Relaxed structures from a DFT study of an adlayer of C2H4 on Rh(111)

They can include metastable forms and reference structures, such as a clean host or a free molecule. Learned potentials proposed many of the starting structures, and made any amorphous part.

A slab (C16H32Rh64), relaxed in rev-vdW-DF2 with the first 32 atoms held:
112
Lattice="10.7803 0 0 -5.3901 9.336 0 0 0 22.5" pbc="T T F"
Rh 0 1.556 6
Rh 2.695 1.556 6
Rh 5.39 1.556 6
Rh 8.085 1.556 6
Rh -1.347 3.89 6
Rh 1.347 3.89 6
Rh 4.043 3.89 6
Rh 6.738 3.89 6
Rh -2.695 6.224 6
Rh 0 6.224 6
Rh 2.695 6.224 6
Rh 5.39 6.224 6
Rh -4.043 8.558 6
Rh -1.348 8.558 6
Rh 1.348 8.558 6
Rh 4.043 8.558 6
Rh 1.347 0.778 8.2
Rh 4.043 0.778 8.2
Rh 6.738 0.778 8.2
Rh 9.433 0.778 8.2
Rh 0 3.112 8.2
Rh 2.695 3.112 8.2
Rh 5.39 3.112 8.2
Rh 8.085 3.112 8.2
Rh -1.347 5.446 8.2
Rh 1.347 5.446 8.2
Rh 4.043 5.446 8.2
Rh 6.738 5.446 8.2
Rh -2.695 7.78 8.2
Rh 0 7.78 8.2
Rh 2.695 7.78 8.2
Rh 5.39 7.78 8.2
Rh 8.072 0.016 10.409
Rh 1.323 2.348 10.395
Rh 4.018 2.325 10.358
Rh 6.74 2.338 10.372
Rh 9.408 2.323 10.383
Rh 0 4.671 10.373
Rh 2.681 4.66 10.387
Rh 5.378 4.685 10.399
Rh 8.065 4.672 10.352
Rh -1.36 7.016 10.402
Rh 1.331 7 10.35
Rh 4.044 7.007 10.383
Rh 6.722 6.989 10.395
Rh -2.708 9.315 10.38
Rh -0.019 9.324 10.394
Rh 5.374 9.327 10.364
Rh -0.043 1.522 12.544
Rh 2.708 1.523 12.498
Rh 5.442 1.513 12.47
Rh -1.307 3.838 12.46
Rh -2.708 6.215 12.537
Rh 2.724 6.176 12.465
Rh 1.321 8.532 12.539
Rh 6.703 3.836 12.568
Rh 4.033 3.872 12.554
Rh -0.045 6.167 12.584
Rh 3.985 8.511 12.589
Rh -3.999 8.575 12.553
Rh 1.412 3.892 12.923
Rh 5.44 6.242 12.873
Rh 8.15 1.57 13.013
Rh -1.289 8.564 12.993
C 1.597 0.467 14.279
H 2.299 1.352 14.336
H 5.903 1.854 14.31
C 5.738 2.958 14.298
H -0.833 4.158 14.304
C -1.024 5.258 14.3
H 3.237 6.611 14.379
C 3.033 7.693 14.351
C 0.26 0.97 14.515
C 4.365 3.325 14.533
C -2.409 5.603 14.504
C 1.635 8.013 14.518
H 7.682 4.766 14.571
H 3.698 2.493 14.726
H 0.974 7.164 14.659
H 10.31 0.238 14.841
C 1.908 4.846 14.829
C 5.95 7.196 14.783
H -3.768 7.328 14.84
C 4.466 0.14 14.947
C 8.619 2.488 14.947
H 2.968 4.97 14.932
H 6.452 3.345 15.031
H -0.329 5.649 15.048
C 5.409 5.937 15.034
H -3.39 9.097 15.002
H 5.5 0.396 15.101
H -1.102 2.574 15.098
C 1.359 3.591 15.088
H 1.341 5.724 15.1
H 3.712 8.137 15.087
H 5.383 8.068 15.063
C -1.322 8.155 15.133
H 3.778 0.925 15.234
C 8.019 1.256 15.182
H 0.238 1.818 15.186
H 8.084 3.392 15.197
H 1.415 8.785 15.24
H 4.233 4.089 15.289
H 6.058 5.123 15.333
H -2.601 6.308 15.302
H 2.004 2.779 15.418
H -0.599 7.405 15.428
H 8.627 0.423 15.512
H 0.367 3.571 15.539
H 4.423 5.905 15.496
H 7.011 1.256 15.596
H -2.308 7.989 15.561

A slab (C16H32Rh64), relaxed in rev-vdW-DF2 with the first 32 atoms held:
112
Lattice="10.7803 0 0 -5.3901 9.336 0 0 0 22.5" pbc="T T F"
Rh 0 1.556 6
Rh 2.695 1.556 6
Rh 5.39 1.556 6
Rh 8.085 1.556 6
Rh -1.347 3.89 6
Rh 1.347 3.89 6
Rh 4.043 3.89 6
Rh 6.738 3.89 6
Rh -2.695 6.224 6
Rh 0 6.224 6
Rh 2.695 6.224 6
Rh 5.39 6.224 6
Rh -4.043 8.558 6
Rh -1.348 8.558 6
Rh 1.348 8.558 6
Rh 4.043 8.558 6
Rh 1.347 0.778 8.2
Rh 4.043 0.778 8.2
Rh 6.738 0.778 8.2
Rh 9.433 0.778 8.2
Rh 0 3.112 8.2
Rh 2.695 3.112 8.2
Rh 5.39 3.112 8.2
Rh 8.085 3.112 8.2
Rh -1.347 5.446 8.2
Rh 1.347 5.446 8.2
Rh 4.043 5.446 8.2
Rh 6.738 5.446 8.2
Rh -2.695 7.78 8.2
Rh 0 7.78 8.2
Rh 2.695 7.78 8.2
Rh 5.39 7.78 8.2
Rh 0.005 0.023 10.367
Rh 2.696 0.008 10.369
Rh 5.382 0 10.414
Rh 8.07 0.002 10.377
Rh 1.332 2.336 10.377
Rh 6.738 2.342 10.369
Rh 9.425 2.334 10.415
Rh 4.048 2.357 10.367
Rh -2.69 4.691 10.367
Rh 0.001 4.676 10.369
Rh 2.687 4.668 10.414
Rh 5.375 4.67 10.377
Rh -1.363 7.004 10.377
Rh 1.353 7.025 10.367
Rh 4.043 7.01 10.369
Rh 6.73 7.002 10.415
Rh 2.677 1.579 12.492
Rh 6.719 3.913 12.491
Rh -0.018 6.247 12.491
Rh 4.024 8.581 12.492
Rh 5.378 1.585 12.56
Rh 8.016 1.554 12.569
Rh -1.359 3.92 12.56
Rh 1.278 3.888 12.568
Rh 5.321 6.221 12.568
Rh 2.683 6.254 12.56
Rh -4.054 8.588 12.56
Rh -1.417 8.555 12.568
Rh -0.049 1.575 12.921
Rh 3.994 3.909 12.919
Rh -2.744 6.242 12.921
Rh 1.299 8.577 12.921
H 2.765 1.581 14.261
H 6.809 3.917 14.264
H 0.071 6.251 14.264
H 4.113 8.585 14.263
C 10.324 0.073 14.386
C 3.586 2.406 14.384
C 7.629 4.74 14.387
C 0.892 7.075 14.387
C 7.767 1.421 14.638
C 4.883 1.8 14.562
C 1.03 3.755 14.638
C -1.853 4.135 14.562
C 5.072 6.088 14.638
C 2.189 6.469 14.562
C -1.666 8.423 14.637
C -4.549 8.802 14.562
C 7.216 0.097 14.845
C 0.479 2.431 14.845
C 4.521 4.764 14.844
C -2.217 7.099 14.845
H 4.86 0.827 15.027
H 8.77 1.541 15.025
H 7.148 2.243 14.976
H 8.904 3.16 15.025
H 2.033 3.875 15.025
H 0.41 4.577 14.976
H 2.166 5.495 15.026
H 6.075 6.208 15.024
H 4.453 6.91 14.976
H 6.207 7.827 15.025
H -0.662 8.543 15.023
H -2.284 9.245 14.975
H 1.522 0.106 15.12
H 5.564 2.442 15.118
H -1.173 4.776 15.119
H 2.87 7.11 15.119
H 9.924 0.558 15.284
H 1.199 1.74 15.288
H 3.184 2.891 15.281
H 5.24 4.073 15.288
H 7.23 5.226 15.285
H -1.498 6.408 15.29
H 0.492 7.56 15.285
H 2.545 8.742 15.289
H 6.302 0.08 15.441
H -0.435 2.413 15.442
H 3.606 4.747 15.439
H -3.131 7.082 15.441

A slab (C16H32Rh64), relaxed in rev-vdW-DF2 with the first 32 atoms held:
112
Lattice="10.7803 0 0 -5.3901 9.336 0 0 0 22.5" pbc="T T F"
Rh 0 1.556 6
Rh 2.695 1.556 6
Rh 5.39 1.556 6
Rh 8.085 1.556 6
Rh -1.347 3.89 6
Rh 1.347 3.89 6
Rh 4.043 3.89 6
Rh 6.738 3.89 6
Rh -2.695 6.224 6
Rh 0 6.224 6
Rh 2.695 6.224 6
Rh 5.39 6.224 6
Rh -4.043 8.558 6
Rh -1.348 8.558 6
Rh 1.348 8.558 6
Rh 4.043 8.558 6
Rh 1.347 0.778 8.2
Rh 4.043 0.778 8.2
Rh 6.738 0.778 8.2
Rh 9.433 0.778 8.2
Rh 0 3.112 8.2
Rh 2.695 3.112 8.2
Rh 5.39 3.112 8.2
Rh 8.085 3.112 8.2
Rh -1.347 5.446 8.2
Rh 1.347 5.446 8.2
Rh 4.043 5.446 8.2
Rh 6.738 5.446 8.2
Rh -2.695 7.78 8.2
Rh 0 7.78 8.2
Rh 2.695 7.78 8.2
Rh 5.39 7.78 8.2
Rh -0.001 0.003 10.383
Rh 2.692 0.025 10.39
Rh 5.382 0.007 10.396
Rh 8.066 0.003 10.387
Rh 1.342 2.337 10.409
Rh 6.732 2.338 10.382
Rh 9.43 2.321 10.399
Rh 4.039 2.356 10.411
Rh -2.689 4.663 10.384
Rh 0 4.668 10.39
Rh 2.692 4.657 10.405
Rh 5.385 4.654 10.375
Rh -4.035 6.999 10.379
Rh -1.356 7.006 10.391
Rh 1.335 7.005 10.372
Rh 4.022 7.012 10.353
Rh 5.374 6.229 12.457
Rh -0.042 1.502 12.611
Rh 8.031 1.526 12.592
Rh 2.727 1.625 12.61
Rh 5.398 1.572 12.586
Rh -1.34 3.879 12.586
Rh 1.294 3.866 12.601
Rh 6.761 3.886 12.581
Rh -2.732 6.189 12.617
Rh -0.016 6.233 12.586
Rh 2.656 6.226 12.55
Rh 1.296 8.521 12.6
Rh -4.025 8.56 12.576
Rh -1.395 8.552 12.571
Rh 4.04 8.558 12.572
Rh 4.057 3.962 12.959
H 5.247 6.423 14.184
C 4.473 5.552 14.356
C -0.473 0.897 14.615
C 7.391 1.366 14.601
C 5.972 1.62 14.599
C 0.623 3.679 14.596
C -0.797 3.926 14.611
C 7.091 4.329 14.605
C -3.233 5.696 14.625
C 3.186 6.166 14.556
C 0.321 6.65 14.612
C 0.913 7.965 14.616
C -2.02 8.37 14.569
C -3.43 8.641 14.589
C 4.411 8.874 14.615
C 3.042 1.981 14.671
H 0.855 2.691 14.945
C 3.56 3.299 14.915
H 0.989 5.88 14.938
H 3.25 7.169 14.943
H -1.798 7.374 14.885
H 1.731 0.276 14.975
H 7.644 0.388 14.973
H 3.715 1.21 14.997
H 9.572 1.597 14.976
H 5.724 2.601 14.952
H 7.825 3.64 14.979
H -1.072 4.888 15.01
H 6.798 6.378 15.009
H 5.085 8.114 15.004
H 0.277 8.72 15.047
H 5.362 0.875 15.101
H 2.058 1.836 15.099
H 7.976 2.122 15.119
H -1.366 3.137 15.095
H 6.142 4.157 15.099
H 1.226 4.408 15.129
H -4.035 7.897 15.098
H 1.898 8.001 15.071
H 3.446 8.786 15.111
H -1.389 9.073 15.109
H 0.454 1.042 15.161
H 4.933 5.114 15.247
H 2.528 5.583 15.195
H -2.307 5.843 15.18
H -0.612 6.557 15.158
H 2.836 3.982 15.336
H 4.46 3.327 15.533
